Relaxed structures: Fm-3m Ag(111) on Pm-3m TmTl(110)

11 cells of Ag(111) on 4 of TmTl(110), with [2-31] along [001]; the film is strained by +2.2% and −4.2% in the plane and +1.0% along its normal. The learned potential PET-MAD placed the film on the substrate, for up to three pairs of terminations. DFT then relaxed up to 6 Å on each side of the interface, with the rest of the substrate held and the rest of the film rigid, and the same atoms of each slab alone.

The interface (Ag55Tl20Tm20), relaxed in r2SCAN+rVV10:
95
Lattice="7.4147 0 0 0 10.4859 0 0 0 38.4" pbc="T T F"
Tl 1.846 2.63 7.66
Tl 5.553 2.63 7.66
Tl 1.846 7.873 7.66
Tl 5.553 7.873 7.66
Tm 3.699 0.01 7.76
Tm 7.407 0.01 7.76
Tm 3.699 5.253 7.76
Tm 7.407 5.253 7.76
Tl 1.852 0.009 10.467
Tl 5.559 0.009 10.467
Tm 3.704 2.627 10.486
Tm 7.411 2.627 10.486
Tl 1.852 5.252 10.467
Tl 5.559 5.252 10.467
Tm 3.704 7.87 10.486
Tm 7.411 7.87 10.486
Tm 0 0 13.165
Tm 3.707 0 13.165
Tl 1.854 2.622 13.165
Tl 5.561 2.622 13.165
Tm 0 5.243 13.165
Tm 3.707 5.243 13.165
Tl 1.854 7.865 13.165
Tl 5.561 7.865 13.165
Tl 1.827 0.07 15.8
Tl 5.572 0.073 15.807
Tm 3.694 2.683 15.801
Tl 1.85 5.338 15.811
Tl 5.532 5.334 15.804
Tm 7.407 2.721 15.853
Tm 7.403 7.926 15.867
Tm 3.698 7.964 15.863
Tl 5.36 2.711 18.465
Tl 2.016 2.817 18.479
Tm 0.049 0.277 18.57
Tm 7.299 5.25 18.574
Tm 3.642 5.547 18.554
Tl 1.665 8.011 18.557
Tl 5.656 8.015 18.552
Tm 3.695 10.475 18.553
Ag 5.338 6.101 20.986
Ag 1.869 10.013 20.977
Ag 3.911 1.43 21.142
Ag 1.177 2.292 21.128
Ag 5.973 3.346 21.134
Ag 2.627 7.062 21.12
Ag 7.301 8.075 21.092
Ag 4.562 9.021 21.114
Ag 6.515 0.44 21.233
Ag 3.234 4.221 21.163
Ag 0.631 5.205 21.285
Ag 0.858 0.73 23.502
Ag 2.867 2.658 23.54
Ag 0.188 3.593 23.54
Ag 4.912 4.575 23.502
Ag 6.922 6.488 23.521
Ag 4.238 7.416 23.48
Ag 1.54 8.384 23.478
Ag 6.255 9.308 23.536
Ag 3.558 10.277 23.482
Ag 5.555 1.729 23.555
Ag 2.234 5.522 23.569
Ag 5.225 0.101 25.88
Ag 2.529 1.054 25.88
Ag 7.247 2.007 25.88
Ag 4.551 2.961 25.88
Ag 1.855 3.914 25.88
Ag 6.574 4.867 25.88
Ag 3.877 5.821 25.88
Ag 1.181 6.774 25.88
Ag 5.899 7.727 25.88
Ag 3.203 8.68 25.88
Ag 0.507 9.634 25.88
Ag 6.869 0.403 28.241
Ag 4.173 1.357 28.241
Ag 1.476 2.31 28.241
Ag 6.195 3.263 28.241
Ag 3.498 4.216 28.241
Ag 0.802 5.17 28.241
Ag 5.521 6.123 28.241
Ag 2.825 7.076 28.241
Ag 0.128 8.029 28.241
Ag 4.847 8.983 28.241
Ag 2.15 9.936 28.241
Ag 1.085 0.701 30.627
Ag 5.803 1.654 30.627
Ag 3.107 2.607 30.627
Ag 0.411 3.561 30.627
Ag 5.13 4.514 30.627
Ag 2.433 5.467 30.627
Ag 7.152 6.42 30.627
Ag 4.455 7.374 30.627
Ag 1.759 8.327 30.627
Ag 6.478 9.28 30.627
Ag 3.781 10.233 30.627

The strained slab of Fm-3m Ag(111) alone (Ag55), relaxed in r2SCAN+rVV10:
55
Lattice="7.4147 0 0 0 10.4859 0 0 0 23.04" pbc="T T F"
Ag 6.607 0.441 6.775
Ag 3.91 1.393 6.773
Ag 1.215 2.348 6.775
Ag 5.933 3.3 6.774
Ag 3.236 4.253 6.774
Ag 0.539 5.207 6.774
Ag 5.258 6.161 6.774
Ag 2.562 7.114 6.773
Ag 7.28 8.067 6.776
Ag 4.585 9.02 6.773
Ag 1.889 9.973 6.774
Ag 0.836 0.74 9.157
Ag 5.554 1.694 9.156
Ag 2.857 2.647 9.157
Ag 0.161 3.6 9.156
Ag 4.88 4.554 9.156
Ag 2.182 5.507 9.156
Ag 6.901 6.461 9.157
Ag 4.205 7.413 9.156
Ag 1.51 8.366 9.156
Ag 6.227 9.32 9.157
Ag 3.532 10.273 9.156
Ag 5.181 0.088 11.52
Ag 2.485 1.041 11.52
Ag 7.203 1.994 11.52
Ag 4.507 2.948 11.52
Ag 1.81 3.901 11.52
Ag 6.529 4.854 11.52
Ag 3.833 5.807 11.52
Ag 1.136 6.761 11.52
Ag 5.855 7.714 11.52
Ag 3.159 8.667 11.52
Ag 0.462 9.62 11.52
Ag 6.824 0.39 13.881
Ag 4.128 1.343 13.881
Ag 1.432 2.297 13.881
Ag 6.15 3.25 13.881
Ag 3.454 4.203 13.881
Ag 0.758 5.157 13.881
Ag 5.476 6.11 13.881
Ag 2.78 7.063 13.881
Ag 0.084 8.016 13.881
Ag 4.802 8.97 13.881
Ag 2.106 9.923 13.881
Ag 1.04 0.688 16.267
Ag 5.759 1.641 16.267
Ag 3.063 2.594 16.267
Ag 0.366 3.548 16.267
Ag 5.085 4.501 16.267
Ag 2.389 5.454 16.267
Ag 7.107 6.407 16.267
Ag 4.411 7.361 16.267
Ag 1.715 8.314 16.267
Ag 6.433 9.267 16.267
Ag 3.737 10.22 16.267
